Relaxed structures: Im-3m W(110) on Pm-3m HoMg(110)

6 cells of W(110) on 2 of HoMg(110), with [1-1-1] along [1-10]; the film is strained by −2.7% and −2.7% in the plane and +2.2% along its normal. The learned potential PET-MAD placed the film on the substrate, for up to three pairs of terminations. DFT then relaxed up to 6 Å on each side of the interface, with the rest of the substrate held and the rest of the film rigid, and the same atoms of each slab alone.

The interface (Ho10Mg10W36), relaxed in r2SCAN+rVV10:
56
Lattice="0 5.3226 0 -7.5273 0 0 0 0 38.4" pbc="T T F"
Mg -5.647 2.651 6.823
Mg -1.883 2.651 6.823
Ho -3.764 5.312 6.979
Ho 0 5.312 6.979
Ho -3.769 2.66 9.506
Ho -0.005 2.66 9.506
Mg -5.646 0 9.591
Mg -1.882 0 9.591
Ho -3.764 0 12.235
Ho 0 0 12.235
Mg -5.646 2.661 12.235
Mg -1.882 2.661 12.235
Mg -1.895 0.001 14.94
Ho -7.525 2.65 14.907
Ho -3.763 2.658 14.889
Mg -5.622 5.315 14.904
Ho -7.452 0.007 17.579
Mg -1.779 2.58 17.613
Mg -5.746 2.698 17.658
Ho -3.794 5.281 17.654
W -0.143 2.444 20.142
W -2.618 0.73 20.234
W -5.164 1.533 20.223
W -2.676 3.388 20.211
W -5.195 4.213 20.203
W -0.165 5.093 20.354
W -6.417 0.691 22.511
W -1.415 1.573 22.501
W -3.913 2.46 22.506
W -6.417 3.335 22.504
W -1.407 4.221 22.507
W -3.916 5.116 22.51
W -2.659 0.68 24.796
W -5.168 1.568 24.798
W -0.149 2.457 24.8
W -2.661 3.34 24.798
W -5.168 4.231 24.796
W -0.15 5.117 24.798
W -6.423 0.681 27.074
W -1.404 1.568 27.074
W -3.913 2.455 27.074
W -6.423 3.343 27.074
W -1.404 4.23 27.074
W -3.913 5.117 27.074
W -2.655 0.683 29.346
W -5.164 1.57 29.346
W -0.146 2.457 29.346
W -2.655 3.344 29.346
W -5.164 4.231 29.346
W -0.146 5.118 29.346
W -6.417 0.682 31.552
W -1.398 1.57 31.552
W -3.907 2.457 31.552
W -6.417 3.344 31.552
W -1.398 4.231 31.552
W -3.907 5.118 31.552

The strained slab of Im-3m W(110) alone (W36), relaxed in r2SCAN+rVV10:
36
Lattice="0 5.3226 0 -7.5273 0 0 0 0 25.6" pbc="T T F"
W -2.659 0.683 7.14
W -5.168 1.57 7.14
W -0.15 2.457 7.14
W -2.659 3.345 7.14
W -5.168 4.232 7.14
W -0.15 5.119 7.14
W -6.424 0.683 9.368
W -1.405 1.57 9.368
W -3.915 2.457 9.368
W -6.424 3.344 9.368
W -1.405 4.231 9.368
W -3.915 5.118 9.368
W -2.66 0.682 11.663
W -5.17 1.57 11.663
W -0.151 2.457 11.663
W -2.66 3.344 11.663
W -5.17 4.231 11.663
W -0.151 5.118 11.663
W -6.424 0.682 13.943
W -1.406 1.57 13.943
W -3.915 2.457 13.943
W -6.424 3.344 13.943
W -1.406 4.231 13.943
W -3.915 5.118 13.943
W -2.657 0.684 16.214
W -5.166 1.571 16.214
W -0.148 2.458 16.214
W -2.657 3.345 16.214
W -5.166 4.232 16.214
W -0.148 5.12 16.214
W -6.418 0.684 18.42
W -1.4 1.571 18.42
W -3.909 2.458 18.42
W -6.418 3.345 18.42
W -1.4 4.232 18.42
W -3.909 5.119 18.42
